Relaxed point defects in HfGe2F8 (C2/m)

Each is one defect in a periodic cell, named by the atoms that it adds and removes. Nearby atoms may have rearranged, and its site needn't be the most stable one. Unless it was free, the lattice is the bulk crystal's, which may come from another functional.

One interstitial Ge atom (F64Ge17Hf8, charge +4), loosely relaxed in r2SCAN+rVV10:
89
Lattice="9.2104 7.2395 0.1817 -9.2104 7.2395 -0.1817 6.514 0 10.0045" pbc="T T T"
Hf -0.06 14.283 0.042
Hf 4.504 3.53 0.12
F -2.476 6.892 0.133
Hf 4.459 10.807 0.114
F -5.228 7.222 0.294
F -0.975 10.658 0.284
F -1.222 3.533 0.431
F 1.029 8.858 0.415
F 3.357 7.051 0.56
Ge 0.783 10.678 0.779
F -3.803 9.364 1.002
F 0.836 1.149 1.122
F -4.11 5.027 1.17
F 5.457 4.974 1.153
F 0.324 5.827 1.176
F 0.599 12.513 1.183
F 2.958 3.703 1.316
F 5.179 9.447 1.323
F 2.568 10.807 1.267
Ge 0.753 3.678 1.385
F 7.604 7.003 1.414
Ge 5.382 7.165 1.439
Ge -3.73 7.089 1.561
F -1.028 8.204 1.603
Ge -0.344 9.542 2.86
Ge -2.216 3.608 3.542
Ge 6.71 4.102 3.586
Ge 2.681 7.234 3.618
F 2.551 2.238 3.744
F 4.824 4.007 3.685
F -1.776 6.046 3.66
F 0.321 8 3.719
Ge 11.526 7.248 3.764
F -1.858 8.865 3.842
F 2.341 5.073 3.941
F 6.86 5.99 3.856
F 9.4 7.318 3.859
F 2.552 9.457 3.867
F 4.853 11.005 3.858
F 2.333 12.367 4.121
F 6.97 8.78 4.186
F -4.807 7.064 4.422
F -0.001 10.563 4.44
F -0.161 3.416 4.509
F 4.432 7.208 4.585
Hf 3.209 3.629 4.968
Hf 3.279 10.882 5.042
Hf -1.21 7.235 5.091
Hf 7.876 7.272 5.14
F 6.743 3.922 5.39
F 2.138 7.255 5.394
F 11.331 7.485 5.622
F 6.777 11.123 5.56
F 4.286 2.186 5.867
F 8.805 5.712 5.965
F -0.227 5.843 6.007
F 4.071 5.042 6.117
F -2.833 7.259 6.111
F 4.137 9.467 6.16
F 1.758 3.429 6.275
F 6.27 7.024 6.311
F -0.425 8.656 6.256
F 1.65 10.795 6.294
Ge 4.079 0.167 6.4
F 8.653 8.576 6.379
F 4.105 12.136 6.393
Ge 4.204 7.131 6.511
Ge 8.84 10.753 6.547
Ge -0.322 10.867 6.459
Ge 5.283 10.984 8.048
Ge 0.944 7.123 8.392
Ge 5.573 3.565 8.581
F 5.532 8.529 8.586
F 5.624 5.642 8.723
Ge 9.982 7.095 8.706
F 3.454 10.841 8.697
F 3.32 3.606 8.778
F 0.984 5.074 8.83
F -0.957 6.928 8.835
F 0.959 9.385 8.797
F 5.603 12.905 8.804
F 5.753 1.169 8.892
F 10.229 4.951 8.925
F 7.873 6.915 8.861
F 10.052 9.429 9.072
F 7.724 11.097 9.137
F 7.551 3.667 9.534
F 12.162 7.264 9.628
Hf 6.173 7.204 9.874

One interstitial Ge atom (F64Ge17Hf8, charge +2), loosely relaxed in r2SCAN+rVV10:
89
Lattice="9.2104 7.2395 0.1817 -9.2104 7.2395 -0.1817 6.514 0 10.0045" pbc="T T T"
Hf 4.611 3.636 0.117
F -1.153 3.407 0.346
F -5.686 7.126 0.328
F -1.152 10.567 0.435
F 3.5 7.168 0.509
F -3.54 5.1 0.831
F 0.996 1.406 0.968
F 0.91 8.485 1.036
F 0.697 5.757 1.149
F -3.884 9.471 1.146
F 5.557 5.056 1.158
F 5.402 9.501 1.247
F 0.942 13.148 1.24
F 3.014 3.829 1.31
Ge -3.862 7.191 1.276
F -1.398 7.57 1.251
F 3.2 11.344 1.276
Ge 0.91 3.614 1.413
F 7.692 7.42 1.427
Ge 1.268 11.209 1.419
Ge 5.553 7.33 1.519
Ge -0.657 9.089 2.412
Ge -2.268 3.635 3.496
Ge 2.311 0.11 3.577
Ge 2.494 7.182 3.626
F 0.031 7.558 3.625
Ge 6.623 3.948 3.691
F -2.085 5.775 3.744
F 2.529 9.488 3.737
F 2.464 2.262 3.842
F 4.67 4.086 3.813
F 4.845 11.085 3.765
F 6.946 5.902 3.868
F 9.381 7.443 3.857
F -2.301 8.507 3.869
F 2.307 12.298 3.919
F 2.2 5.106 4.083
F 6.85 8.657 4.126
F -4.845 7.163 4.399
F -0.218 10.655 4.469
F -0.209 3.426 4.555
F 4.32 7.103 4.57
Hf 3.25 10.877 4.96
Hf 3.134 3.656 5.118
Hf -1.441 7.124 5.067
Hf 7.842 7.271 5.123
F 2.048 7.41 5.406
F 6.598 3.89 5.519
F 6.695 10.964 5.537
F 11.271 7.358 5.611
F -0.327 5.753 5.927
F 4.218 2.241 5.954
F 8.791 5.743 5.98
F 4.191 9.427 5.965
F -2.994 6.918 6.236
F -0.673 8.583 6.156
F 1.673 10.715 6.209
F 3.945 12.317 6.179
F 3.892 5.093 6.275
F 6.235 7.014 6.313
Ge -0.404 10.845 6.296
F 1.625 3.385 6.357
F 8.564 8.6 6.376
Ge 4.149 7.264 6.48
Ge 13.254 7.199 6.593
Ge 8.678 10.794 6.565
Ge 1.012 7.259 8.42
F 3.537 3.378 8.541
Ge 5.693 3.518 8.522
F 1.288 5.1 8.646
F -1.087 7.009 8.596
Ge 5.569 10.825 8.617
F 5.78 1.33 8.73
F 8.153 6.907 8.681
Ge 10.339 7.205 8.683
F 5.827 8.548 8.722
F 3.492 10.722 8.691
F 10.434 5.087 8.913
F 0.981 9.439 8.917
F 5.469 5.725 8.963
F 10.158 9.49 9.146
F 5.586 12.938 9.16
F 3.097 7.389 9.491
F 7.667 3.697 9.556
F 7.764 11.136 9.593
F 12.32 7.35 9.669
Hf 2.047 3.655 9.798
Hf 6.58 7.091 9.815
Hf -2.683 7.252 9.794

One interstitial Ge atom (F64Ge17Hf8, charge +3, atomic moments summing to 0.9 μB), loosely relaxed in r2SCAN+rVV10:
89
Lattice="9.2104 7.2395 0.1817 -9.2104 7.2395 -0.1817 6.514 0 10.0045" pbc="T T T"
F -2.505 6.981 -0.023
Hf -0.006 14.381 0.028
Hf 4.526 3.548 0.157
F -5.216 7.19 0.277
F -0.942 10.763 0.281
F -1.178 3.553 0.353
F 1 8.798 0.515
F 3.378 7.129 0.555
Ge 0.956 10.764 0.939
F -3.794 9.348 1.024
F 0.876 1.326 1.076
F -3.899 5.019 1.052
F 0.357 5.875 1.15
F 0.756 12.763 1.107
F 5.476 4.96 1.213
F 5.366 9.432 1.195
F 2.872 10.886 1.21
Ge 0.763 3.659 1.379
F 2.979 3.656 1.371
Ge 5.44 7.23 1.437
F 7.641 7.183 1.399
Ge -3.66 7.096 1.489
F -1.13 8.084 1.604
Ge -0.521 9.459 2.891
Ge -2.234 3.598 3.507
Ge 6.614 4.029 3.65
Ge 2.553 7.221 3.634
Ge 2.336 14.46 3.567
F 4.721 3.993 3.714
F 2.477 2.209 3.817
F -1.865 5.914 3.753
F 6.878 5.932 3.835
F 9.397 7.275 3.812
F 0.178 7.873 3.812
F 4.821 10.958 3.782
F 2.463 9.448 3.857
F 2.263 5.073 3.997
F -2.075 8.706 3.982
F 2.299 12.299 3.996
F 6.983 8.718 4.104
F -4.828 7.13 4.403
F -0.191 3.436 4.517
F 4.369 7.186 4.553
F -0.104 10.536 4.595
Hf 3.141 3.62 5.033
Hf 3.26 10.871 5.006
Hf 7.882 7.243 5.1
Hf -1.323 7.165 5.165
F 2.11 7.29 5.436
F 6.633 3.934 5.454
F 6.713 11.006 5.523
F 11.283 7.344 5.599
F 4.224 2.213 5.929
F 8.771 5.696 5.986
F -0.258 5.796 6.049
F 4.002 5.056 6.138
F 4.129 9.429 6.076
F -2.939 7.058 6.215
F 4.01 12.267 6.219
F 1.669 3.429 6.325
F 6.259 7.071 6.261
F 8.666 8.561 6.322
F 1.672 10.791 6.313
F -0.558 8.573 6.351
Ge 4.183 7.196 6.478
Ge -0.323 10.85 6.482
Ge 13.252 7.277 6.599
Ge 8.755 10.737 6.551
Ge 5.407 10.927 8.316
Ge 0.982 7.166 8.364
Ge 5.643 3.6 8.498
F 3.444 3.613 8.628
F 5.583 8.648 8.61
F 5.681 5.695 8.694
Ge 10.01 7.118 8.705
F 3.473 10.818 8.746
F 5.819 1.259 8.826
F 1.081 5.078 8.754
F -0.92 7.013 8.793
F 7.911 6.972 8.816
F 0.988 9.387 8.829
F 5.627 12.993 8.876
F 10.246 4.969 8.987
F 10.166 9.427 9.014
F 7.782 11.053 9.217
F 7.636 3.707 9.556
F 12.201 7.216 9.623
Hf 6.214 7.247 9.864
Hf 11.105 10.824 10.022

One interstitial Ge atom (F64Ge17Hf8, charge +1, atomic moments summing to 0.6 μB), loosely relaxed in r2SCAN+rVV10:
89
Lattice="9.2104 7.2395 0.1817 -9.2104 7.2395 -0.1817 6.514 0 10.0045" pbc="T T T"
Hf -4.528 10.74 -0.006
Hf 8.985 7.23 0.191
F -1.046 3.555 0.317
F -5.869 7.164 0.375
F 3.344 7.319 0.367
F -1.04 10.591 0.556
F -3.611 4.818 0.938
F 0.761 8.616 0.903
F 0.703 1.425 1.019
F 0.779 5.799 1.033
F 5.778 9.249 1.016
F 3.313 10.174 0.991
F -1.615 7.231 1.11
F -3.688 9.259 1.077
F 5.567 4.87 1.289
Ge -3.67 7.121 1.332
F 3.112 3.456 1.392
Ge 0.925 3.576 1.398
Ge 1.9 11.712 1.368
F 0.398 13.165 1.39
Ge 5.405 7.26 1.505
F 7.416 7.306 1.469
Ge -0.004 9.968 2.118
Ge -2.301 3.676 3.505
Ge 2.253 0.137 3.642
Ge 2.339 7.263 3.62
F 0.089 7.422 3.642
Ge 6.786 3.798 3.739
F 4.812 3.792 3.777
F -2.232 5.875 3.758
F 4.778 11.012 3.783
F 2.409 2.282 3.874
F 2.391 5.123 3.918
F 9.321 7.491 3.884
F -2.407 8.705 3.913
F 2.416 9.559 3.916
F 6.91 5.894 3.971
F 6.815 8.738 4.09
F 2.314 12.39 4.177
F -4.901 7.181 4.401
F -0.231 3.589 4.51
F 4.264 7.255 4.569
F -0.097 10.874 4.59
Hf -1.441 7.301 4.918
Hf 3.209 3.688 5.051
Hf 7.773 7.321 5.13
Hf 3.266 10.905 5.099
F 1.982 7.317 5.434
F 6.691 3.779 5.564
F 6.682 11.008 5.551
F 11.22 7.486 5.652
F 4.158 2.241 6.013
F -0.546 5.83 5.951
F 4.112 5.109 6.11
F 8.689 5.861 6.114
F -0.63 8.693 6.099
F 4.207 9.459 6.103
F -3.01 7.148 6.185
Ge -0.53 3.723 6.344
F 1.67 3.739 6.274
F 6.151 7.176 6.324
F 8.521 8.71 6.303
F 4.124 12.292 6.264
F 1.731 10.754 6.394
Ge 4.099 7.28 6.463
Ge 8.834 3.653 6.579
Ge 13.33 7.253 6.615
F 3.743 3.602 8.432
Ge 5.783 3.518 8.465
F 7.999 7.107 8.605
Ge 10.299 7.113 8.587
Ge 0.948 7.183 8.554
F 10.756 9.249 8.647
Ge 5.657 10.872 8.63
F -1.339 7.031 8.688
F 5.439 1.333 8.842
F 5.546 5.685 8.771
F 5.588 8.578 8.793
F 3.631 10.741 8.793
F 1.186 4.892 8.861
F 1.18 9.297 8.853
F 10.359 4.911 9.085
F 5.419 12.893 9.087
F 2.928 7.127 9.45
F 7.817 3.606 9.589
F 12.176 7.016 9.642
F 7.791 11.4 9.644
Hf 2.207 3.432 9.708
Hf 6.452 7.097 9.799

F in place of one Hf atom (F65Ge16Hf7, charge -3), loosely relaxed in r2SCAN+rVV10:
88
Lattice="9.2104 7.2395 0.1817 -9.2104 7.2395 -0.1817 6.514 0 10.0045" pbc="T T T"
F 0.036 0.033 0.03
Hf 4.599 10.857 0.096
F -5.616 7.247 0.254
F -1.093 3.358 0.434
F -1.117 11.17 0.428
F 3.208 7.25 0.461
F -3.718 5.019 1.015
F -3.703 9.455 0.997
F 0.913 5.818 1.056
F 0.897 8.624 1.072
F 5.44 4.997 1.247
F 5.46 9.476 1.23
F 3.04 3.565 1.342
Ge -3.651 7.233 1.297
Ge 0.908 3.36 1.369
F -1.497 7.211 1.38
F 3.047 10.885 1.353
Ge 0.886 11.13 1.398
F 1.098 1.6 1.594
Ge 5.527 7.237 1.625
F 1.144 12.888 1.594
F 7.297 7.231 1.809
Ge -2.253 3.607 3.479
Ge 2.38 7.246 3.512
Ge -2.241 10.873 3.475
F 0.258 7.247 3.609
Ge 11.453 7.234 3.707
F 4.846 3.655 3.754
F -2.165 5.827 3.777
F -2.165 8.655 3.779
F 4.837 10.836 3.768
F 2.402 2.234 3.913
F 2.41 5.058 3.888
F 9.363 7.239 3.889
F 2.407 9.424 3.892
F 2.379 12.251 3.946
F 6.911 5.755 4.129
F 6.901 8.721 4.139
F -0.199 3.512 4.474
F -4.755 7.217 4.459
F -0.195 10.949 4.48
F 4.418 7.234 4.631
Hf -1.293 7.24 4.872
Hf 3.266 3.636 4.99
Hf 3.256 10.841 5.006
Hf 7.808 7.238 5.122
F 2.099 7.242 5.367
F 6.716 3.532 5.511
F 6.721 10.962 5.514
F 11.253 7.256 5.558
F -0.384 5.755 5.852
F -0.394 8.722 5.863
F 4.145 2.237 6.062
F 4.11 5.053 6.107
F -2.847 7.242 6.114
F 4.109 9.417 6.106
F 4.126 12.234 6.091
F 1.685 3.642 6.228
F 8.679 5.822 6.216
F 8.673 8.65 6.224
F 1.676 10.823 6.242
Ge -4.927 7.237 6.325
F 6.258 7.229 6.389
Ge 8.764 3.608 6.518
Ge 4.14 7.234 6.488
Ge 8.774 10.868 6.513
F -0.775 7.242 8.176
F 5.324 1.556 8.436
Ge 0.994 7.243 8.37
F 5.351 12.948 8.431
Ge 5.601 3.32 8.563
F 8.005 7.233 8.634
Ge 5.614 11.179 8.561
F 3.475 3.582 8.673
Ge 10.152 7.236 8.707
F 3.464 10.923 8.66
F 1.076 5.003 8.768
F 1.075 9.48 8.76
F 5.612 5.825 8.938
F 10.212 5.023 9.01
F 5.594 8.626 8.956
F 10.234 9.456 8.991
F 7.683 3.34 9.542
F 3.305 7.224 9.547
F 7.683 11.13 9.565
F 12.123 7.226 9.744
Hf 1.911 10.859 9.912
Hf 6.504 7.228 10.002

F in place of one Hf atom (F65Ge16Hf7, charge -4, atomic moments summing to 0.8 μB), loosely relaxed in r2SCAN+rVV10:
88
Lattice="9.2104 7.2395 0.1817 -9.2104 7.2395 -0.1817 6.514 0 10.0045" pbc="T T T"
Hf -0.106 7.189 0.045
Hf 4.555 10.869 0.152
F -0.576 3.218 0.262
F -5.824 6.936 0.349
F 3.143 6.803 0.404
F -1.164 11.091 0.502
F 1.655 1.931 0.767
F -3.618 5.12 0.824
Ge 1.172 3.631 0.927
F 5.63 5.165 1.092
F -3.844 9.589 1.128
F 0.481 5.627 1.232
Ge -3.821 7.268 1.22
F 0.984 8.354 1.166
F 3.148 4.063 1.252
F -1.663 7.391 1.306
F 5.419 9.611 1.414
F 3.103 11.228 1.492
Ge 5.528 7.26 1.613
F 7.295 7.408 1.557
Ge 0.971 11.048 1.679
F 0.832 12.826 1.655
Ge -6.627 7.148 3.531
Ge 2.355 7.16 3.626
F 0.054 7.257 3.632
Ge -2.126 10.919 3.564
F -2.3 5.796 3.697
Ge 6.959 10.701 3.658
F 2.7 2.217 3.762
F 9.134 7.718 3.807
F 2.784 9.309 3.813
F 4.97 10.926 3.799
F 4.864 3.924 3.858
F -2.4 8.679 3.934
F 7.038 5.804 4.014
F 2.291 5.006 4.111
F -4.912 7.023 4.225
F 6.669 8.72 4.214
F 2.411 12.101 4.151
F -0.248 10.757 4.44
F -0.115 3.445 4.514
F 4.28 7.011 4.624
Hf -1.504 7.168 4.836
Hf 3.315 3.556 5.051
Hf 7.834 7.276 5.119
Hf 3.414 10.715 5.117
F 1.975 7.328 5.422
F 6.814 10.955 5.526
F 6.786 3.672 5.622
F 11.153 7.354 5.593
F -0.503 5.786 5.867
F -0.498 8.62 5.872
F 4.457 9.267 6.033
F 4.335 2.253 6.095
F 8.735 5.916 6.157
F 1.868 10.297 6.232
F 1.723 3.318 6.263
F 4.005 5.005 6.274
F -2.945 7.07 6.252
F 6.161 7.057 6.32
F 4.198 12.041 6.302
F 8.426 8.726 6.367
Ge -0.428 10.559 6.448
Ge 4.162 7.152 6.527
Ge 8.79 10.832 6.517
Ge 13.611 7.053 7.6
F 7.309 2.245 7.884
Ge 5.644 3.11 8.208
F 5.133 1.267 8.546
Ge 0.394 6.988 8.496
F -1.273 6.36 8.644
F 3.298 3.283 8.713
F 1.1 4.955 8.66
F 10.739 5.128 8.694
F 7.859 7.13 8.666
Ge 10.056 7.211 8.689
F 3.627 10.628 8.677
Ge 5.832 11.024 8.74
F 5.109 13.102 8.667
F 0.984 9.683 8.846
F 5.421 5.899 8.955
F 5.717 8.77 9.054
F 8.043 4.3 9.321
F 9.992 9.395 9.383
F 3.035 7.476 9.463
F 11.99 7.447 9.677
Hf 2.061 10.945 9.836
F 7.691 10.936 9.765

F in place of one Ge atom (F65Ge15Hf8, charge -3), loosely relaxed in r2SCAN+rVV10:
88
Lattice="9.2104 7.2395 0.1817 -9.2104 7.2395 -0.1817 6.514 0 10.0045" pbc="T T T"
Hf -0.019 7.239 0.022
F -5.545 7.198 0.308
F -1.293 3.72 0.431
Hf 9.273 7.235 0.352
F -1.27 10.768 0.443
F 3.464 7.224 0.504
F 0.948 5.831 1.04
F 0.951 8.663 1.034
F -3.935 4.92 1.094
F -4.023 9.447 1.129
F 0.864 1.493 1.247
F 5.433 5.011 1.174
F -1.459 7.262 1.248
F 5.433 9.377 1.169
F 0.882 12.985 1.229
F 2.921 3.684 1.29
F 2.946 10.754 1.273
Ge 0.923 3.578 1.539
Ge 5.517 7.216 1.533
Ge 0.946 10.873 1.52
F 7.626 7.22 1.553
Ge -4.28 7.29 1.842
F -5.766 7.528 2.757
Ge 6.899 3.69 3.639
Ge 2.061 7.245 3.585
Ge 6.913 10.811 3.638
F 2.213 2.489 3.707
F 4.773 3.696 3.725
F -2.149 5.71 3.709
F 9.378 7.212 3.739
F -2.21 8.749 3.715
F 4.798 10.823 3.731
F 2.345 12.105 3.697
F 0.042 7.232 3.764
F 2.289 5.119 3.925
F 2.291 9.42 3.891
F 6.977 5.799 4.061
F 6.989 8.67 4.06
F -0.252 10.94 4.44
F -0.253 3.576 4.458
F 4.4 7.232 4.46
F -3.892 7.17 4.776
Hf 3.162 3.609 4.933
Hf -1.706 7.241 4.933
Hf 3.176 10.893 4.924
Hf 8.011 7.236 5.05
F 2.03 7.27 5.433
F 6.655 3.568 5.49
F 6.664 10.92 5.496
F 11.788 7.224 5.725
F -0.531 8.734 5.784
F -0.578 5.765 5.85
F 4.046 2.184 5.992
F 4.065 5.041 6.031
F 4.1 9.444 5.991
F 4.033 12.264 6.079
F 1.622 3.68 6.235
F 8.756 5.836 6.24
F 8.76 8.646 6.226
F 1.625 10.791 6.214
Ge -0.503 3.749 6.293
F 6.324 7.238 6.26
Ge 4.28 7.252 6.298
Ge -0.492 10.719 6.276
Ge 13.288 7.232 6.687
F -2.457 7.334 6.711
Ge 1.342 7.214 8.407
F 3.411 3.52 8.625
Ge 5.65 3.573 8.649
Ge 10.123 7.237 8.647
F 8.14 7.253 8.74
F 3.401 10.842 8.665
Ge 5.643 10.884 8.651
F 1.075 4.991 8.776
F 5.767 5.802 8.844
F -1.091 7.247 8.849
F 5.771 8.693 8.846
F 1.049 9.426 8.781
F 10.149 5.011 9.006
F 3.066 7.258 9.008
F 10.153 9.396 8.997
F 5.662 1.447 9.146
F 5.677 13.043 9.119
F 7.549 3.531 9.627
F 7.56 10.928 9.612
F 12.337 7.203 9.719
Hf 11.069 3.612 10.076
Hf 11.103 10.809 10.068

Hf in place of one F atom (F63Ge16Hf9, charge +1), loosely relaxed in r2SCAN+rVV10:
88
Lattice="9.2104 7.2395 0.1817 -9.2104 7.2395 -0.1817 6.514 0 10.0045" pbc="T T T"
Hf 4.53 3.623 0.11
Hf 4.568 10.822 0.155
F -1.235 3.657 0.347
F -5.801 7.322 0.441
F 3.345 7.331 0.468
F -1.068 10.558 0.456
F 0.799 5.784 0.99
F -3.809 9.367 0.953
F 0.687 1.373 1.11
F -3.931 4.996 1.139
F 0.801 8.628 1.051
F 5.561 9.39 1.106
F 5.424 5.033 1.176
F -1.581 7.261 1.19
Ge 0.807 3.644 1.34
F 2.933 3.626 1.284
F 2.991 10.428 1.327
Ge 0.859 10.496 1.331
Ge -3.87 7.32 1.406
F 7.444 7.331 1.406
Ge 5.39 7.275 1.505
F 0.445 13.173 1.505
Hf 0.292 12.469 3.442
Ge 1.899 0.348 3.508
Ge 6.998 3.842 3.504
Ge -2.246 3.86 3.48
F 4.202 2.901 3.636
Ge 2.338 7.164 3.554
F 4.825 10.727 3.639
F -1.843 8.931 3.67
F 2.285 5.003 3.812
F 7.557 6.153 3.756
F 0.346 7.314 3.84
F 2.335 11.986 3.781
F -2.182 6.012 3.888
F 7.352 8.88 3.914
F 2.478 9.267 3.984
F 1.652 2.237 4.242
F -0.313 3.949 4.543
F 4.684 7.18 4.488
F -4.323 7.509 4.557
F 0.382 10.765 4.634
Hf -1.397 7.473 4.93
Hf 3.024 3.545 4.965
Hf 3.407 10.701 5.037
Hf 8.166 7.611 5.121
F 7.21 3.753 5.491
F 2.379 7.078 5.458
F 6.57 10.984 5.46
F 11.58 7.182 5.575
F 9.132 5.812 5.666
F 4.215 4.904 5.823
F 4.161 12.309 5.881
F -0.453 6.055 6.049
F -0.282 8.807 6.045
F 4.328 9.342 6.1
F 6.695 6.946 6.221
F 3.657 2.202 6.298
F 1.534 4.078 6.321
Ge 4.326 7.012 6.274
F 9.017 8.832 6.335
Ge 4.113 0.036 6.36
Ge -0.45 4.055 6.412
F -2.6 7.656 6.427
F 1.994 10.734 6.437
Ge -0.298 10.737 6.464
Ge 5.443 3.61 8.494
Ge 1.012 7.172 8.593
Ge 5.499 10.781 8.553
F 3.393 3.797 8.669
F 7.994 7.279 8.706
Ge 10.23 7.293 8.65
F 5.562 5.76 8.789
F -1.233 6.976 8.795
F 5.572 8.593 8.781
F 1.026 9.438 8.792
F 3.508 10.826 8.763
F 5.451 1.397 8.904
F 10.357 9.434 8.903
F 0.906 5.044 9.005
F 10.249 5.035 8.989
F 5.514 12.892 9.133
F 7.584 3.546 9.507
F 2.93 7.138 9.518
F 12.14 7.207 9.629
F 7.708 10.809 9.584
Hf 6.396 7.156 9.879
Hf 15.519 7.264 10.153

Hf in place of one F atom (F63Ge16Hf9, charge +3), loosely relaxed in r2SCAN+rVV10:
88
Lattice="9.2104 7.2395 0.1817 -9.2104 7.2395 -0.1817 6.514 0 10.0045" pbc="T T T"
F -4.364 7.228 0.079
Hf 0.041 7.245 0.07
Hf 4.639 3.597 0.297
Hf 4.638 10.893 0.256
F -1.197 3.821 0.356
F -1.205 10.805 0.387
F 1.295 13.222 0.4
F 1.356 1.128 0.492
F 3.704 7.28 0.672
F -1.736 7.221 1.119
F 0.769 5.761 1.203
F 5.586 9.466 1.22
Ge 0.871 3.671 1.31
F -3.862 5.033 1.295
F 5.539 5.011 1.311
F 0.703 8.709 1.269
F -3.777 9.432 1.303
F 2.968 10.617 1.335
Ge 0.883 10.793 1.346
F 2.97 3.772 1.387
F 7.986 7.194 1.596
Ge 5.562 7.253 1.631
Ge -3.512 7.287 1.968
Ge -6.807 7.276 3.406
F 0.084 7.113 3.579
Ge 2.247 7.07 3.636
Ge 6.972 10.758 3.642
Ge 6.941 3.705 3.719
F -2.366 5.904 3.7
F -2.226 8.589 3.726
F 4.864 10.628 3.701
F 4.88 3.64 3.849
F 2.433 4.969 3.824
F 9.47 7.189 3.831
F 2.636 12.234 3.781
F 2.47 2.119 3.962
F 7.062 8.657 3.954
F 6.952 5.817 4.082
F 2.337 9.329 4.177
F -4.854 7.301 4.366
F -0.173 3.477 4.477
F -0.072 11.012 4.496
F 4.155 7.277 4.672
Hf -1.425 7.174 4.903
Hf 3.339 10.844 4.993
Hf 3.268 3.624 5.076
Hf 7.928 7.255 5.067
F 1.715 6.731 5.488
F 6.726 10.834 5.481
F 6.826 3.595 5.575
F 11.291 7.129 5.582
F -0.699 5.669 5.94
F -0.255 8.464 5.949
F 4.289 12.285 6.009
F 4.131 5.019 6.144
F -3.005 7.361 6.108
F 4.401 9.476 6.112
F 4.051 2.168 6.186
F 1.815 11.23 6.248
F 1.663 3.688 6.257
F 8.659 5.821 6.289
F 6.272 7.413 6.26
F 8.792 8.564 6.251
Ge 8.908 3.812 6.505
Ge 4.292 7.474 6.518
Ge 8.766 10.8 6.501
Ge 13.319 7.204 6.596
Ge 1.536 8.019 7.001
F -1.381 7.258 8.138
Ge 5.476 3.839 8.493
Ge 5.528 10.697 8.539
F 3.354 3.999 8.731
F 3.339 10.468 8.746
F 5.726 5.932 8.844
Ge 10.344 7.289 8.777
F 5.521 12.99 8.781
F 5.533 1.548 8.891
F 5.678 8.601 8.911
F 8.224 7.302 9.023
F 10.421 5.02 9.127
F 10.444 9.436 9.065
F 0.842 5.234 9.193
F 0.833 9.229 9.304
Hf 0.267 7.201 9.375
F 7.648 3.781 9.493
F 7.615 10.626 9.515
F 12.565 7.222 9.842
Hf 15.468 7.236 9.937

Hf in place of one F atom (F63Ge16Hf9, charge +5), loosely relaxed in r2SCAN+rVV10:
88
Lattice="9.2104 7.2395 0.1817 -9.2104 7.2395 -0.1817 6.514 0 10.0045" pbc="T T T"
Hf -0.139 7.204 0.011
F -1.206 3.586 0.375
F -1.298 10.757 0.419
F 3.523 7.241 0.569
F -3.688 9.353 0.805
Ge -3.803 7.504 0.874
F 0.859 1.464 1.039
F 5.631 9.342 1.081
F 1.478 13.309 1.068
F 3.026 3.314 1.204
F 5.304 4.897 1.158
F 0.597 5.849 1.213
F -1.984 7.253 1.161
F 0.332 8.671 1.342
Ge 0.885 3.585 1.434
F 7.845 6.877 1.389
Ge 0.36 10.625 1.429
F 3.085 10.85 1.43
F -4.037 4.844 1.468
Ge 5.557 6.941 1.483
Hf -5.962 5.608 1.64
F 2.813 12.139 3.612
Ge 2.387 0.338 3.71
Ge 6.891 3.689 3.674
F 0.168 7.193 3.693
Ge 2.382 7.26 3.667
Ge 7.006 10.78 3.674
F 4.814 3.463 3.799
F 9.583 7.507 3.792
F -2.177 8.777 3.822
F 4.903 10.552 3.81
F 2.496 5.048 3.943
F -2.395 5.837 3.867
F 7.101 5.903 3.935
F 7.071 8.691 3.892
F 2.362 2.176 3.963
F 2.396 9.421 4.124
F -4.896 7.483 4.361
F -0.148 10.892 4.429
F -0.15 3.699 4.518
F 4.38 7.296 4.636
Hf -1.446 7.242 4.803
Hf 7.949 7.31 5.004
Hf 3.314 3.687 5.116
Hf 3.433 10.75 5.163
F 6.751 3.782 5.52
F 2.032 7.181 5.522
F 6.775 10.738 5.543
F 11.257 7.237 5.616
F 4.327 12.357 5.896
F 4.304 5.041 6.115
F 8.845 5.874 6.092
F -2.955 7.419 6.145
F -0.36 8.488 6.14
F 4.068 2.2 6.224
F -0.542 6.017 6.155
F 8.78 8.737 6.163
F 1.785 11.234 6.16
F 1.726 3.659 6.302
F 6.418 7.279 6.296
Ge 8.842 3.863 6.426
F 4.188 9.451 6.371
Ge 4.239 0.06 6.477
Ge 4.362 7.171 6.507
Ge 8.758 10.772 6.525
Ge 0.669 7.367 7.412
F -1.018 7.428 8.547
Ge 5.588 10.762 8.481
Ge 5.737 3.688 8.564
F 3.378 4.02 8.623
F 1.08 9.385 8.554
F 3.449 10.963 8.596
Ge 10.19 7.186 8.716
F 5.558 1.331 8.867
F 5.589 5.791 8.885
F 7.996 7.316 8.946
F 5.499 8.626 8.925
F 6.057 12.885 8.935
F 10.079 5.066 8.97
F 10.21 9.53 8.977
F 2.933 7.284 9.147
F 7.598 3.73 9.546
F 0.969 5.306 9.637
F 12.302 6.988 9.632
Hf -2.667 7.289 9.718
F 7.526 10.572 9.691
Hf 1.789 10.827 9.695
Hf 11.271 10.686 10.057
